Relaxed surfaces of Ni5B2 (C2/c)

Miller indices refer to the conventional cell with roughly a = 11.3 Å, b = 4.5 Å, c = 5.1 Å, beta = 97.7°. A slab's termination, or an adsorbate's site, needn't be the most stable one. Unless it was free, the lattice is the bulk crystal's, which may come from another functional.

A (11-1) slab (12 B and 30 Ni atoms), relaxed in RPBE:
42
Lattice="6.1501 0 0 2.3223 6.5044 0 0 0 23.6317" pbc="T T F"
Ni 6.127 2.921 7.236
Ni 4.615 4.95 7.488
Ni 1.504 1.004 7.636
B 5.484 1.073 7.716
Ni 2.24 5.64 7.84
B 6.632 4.722 7.959
Ni 3.854 0.11 8.35
Ni 4.028 2.537 8.487
Ni 1.741 3.38 8.947
B 3.47 4.475 9.013
B 2.484 1.476 9.295
Ni 6.141 1.615 9.504
Ni 5.596 4.172 9.591
Ni 4.073 6.186 9.944
Ni 7.781 5.516 10.312
Ni 3.938 1.012 10.718
Ni 3.374 3.664 10.877
B 7.074 3.717 10.918
B 6.034 0.714 11.271
Ni 1.69 1.836 11.264
Ni 5.548 2.643 11.78
Ni 5.671 5.134 11.852
B 2.863 0.559 12.361
Ni 3.379 5.941 12.368
B 4.146 4.06 12.714
Ni 1.695 4.113 12.754
Ni 4.959 0.26 12.914
Ni 3.438 2.261 13.32
Ni 0.997 1.59 13.687
Ni 5.624 3.605 14.041
Ni 5.079 6.162 14.128
B 2.585 6.301 14.337
B 1.6 3.302 14.619
Ni 3.329 4.396 14.684
Ni 7.191 5.239 15.145
Ni 5.044 1.162 15.281
B 4.588 3.055 15.673
Ni 2.83 2.137 15.792
B 3.413 0.199 15.916
Ni 1.244 0.268 15.995
Ni 6.605 2.827 16.143
Ni 5.093 4.855 16.395

A (11-1) slab with H added as an adsorbate (12 B, 1 H and 30 Ni atoms), relaxed in RPBE with the first 27 atoms held:
43
Lattice="6.1501 0 0 2.3223 6.5044 0 0 0 23.6317" pbc="T T F"
Ni 6.127 2.921 5.986
Ni 4.615 4.95 6.238
Ni 1.504 1.004 6.386
B 5.484 1.073 6.466
Ni 2.24 5.64 6.59
B 6.632 4.722 6.709
Ni 3.854 0.11 7.1
Ni 4.028 2.537 7.237
Ni 1.741 3.38 7.697
B 3.47 4.475 7.763
B 2.484 1.476 8.045
Ni 6.141 1.615 8.254
Ni 5.596 4.172 8.341
Ni 4.073 6.186 8.694
Ni 7.781 5.516 9.062
Ni 3.938 1.012 9.468
Ni 3.374 3.664 9.627
B 7.074 3.717 9.668
B 6.034 0.714 10.021
Ni 1.69 1.836 10.014
Ni 5.548 2.643 10.53
Ni 5.671 5.134 10.602
B 2.863 0.559 11.111
Ni 3.379 5.941 11.118
Ni 1.695 4.113 11.504
B 4.146 4.06 11.464
Ni 4.959 0.26 11.664
Ni 3.433 2.264 12.112
Ni 0.991 1.594 12.411
Ni 5.638 3.605 12.795
Ni 5.079 6.147 12.864
B 2.597 6.32 13.096
B 1.618 3.291 13.376
Ni 3.331 4.414 13.444
Ni 7.199 5.25 13.879
Ni 5.028 1.189 13.987
B 4.606 3.074 14.425
B 3.426 0.219 14.631
Ni 2.848 2.183 14.658
Ni 1.29 0.307 14.761
Ni 6.612 2.847 14.923
Ni 5.109 4.867 15.135
H 1.522 1.782 15.696

A (11-1) slab with H added as an adsorbate (12 B, 1 H and 30 Ni atoms), relaxed in RPBE with the first 27 atoms held:
43
Lattice="6.1501 0 0 2.3223 6.5044 0 0 0 23.6317" pbc="T T F"
Ni 6.127 2.921 5.986
Ni 4.615 4.95 6.238
Ni 1.504 1.004 6.386
B 5.484 1.073 6.466
Ni 2.24 5.64 6.59
B 6.632 4.722 6.709
Ni 3.854 0.11 7.1
Ni 4.028 2.537 7.237
Ni 1.741 3.38 7.697
B 3.47 4.475 7.763
B 2.484 1.476 8.045
Ni 6.141 1.615 8.254
Ni 5.596 4.172 8.341
Ni 4.073 6.186 8.694
Ni 7.781 5.516 9.062
Ni 3.938 1.012 9.468
Ni 3.374 3.664 9.627
B 7.074 3.717 9.668
B 6.034 0.714 10.021
Ni 1.69 1.836 10.014
Ni 5.548 2.643 10.53
Ni 5.671 5.134 10.602
B 2.863 0.559 11.111
Ni 3.379 5.941 11.118
Ni 1.695 4.113 11.504
B 4.146 4.06 11.464
Ni 4.959 0.26 11.664
Ni 3.454 2.257 12.082
Ni 1.001 1.585 12.425
Ni 5.629 3.6 12.783
Ni 5.08 6.156 12.88
B 2.573 6.295 13.08
B 1.599 3.293 13.361
Ni 3.323 4.398 13.421
Ni 7.178 5.212 13.891
Ni 5.066 1.124 14.134
B 4.573 3.047 14.383
Ni 2.831 2.13 14.531
B 3.395 0.186 14.676
Ni 1.243 0.25 14.761
Ni 6.589 2.851 14.917
Ni 5.078 4.846 15.132
H 6.264 1.27 15.445
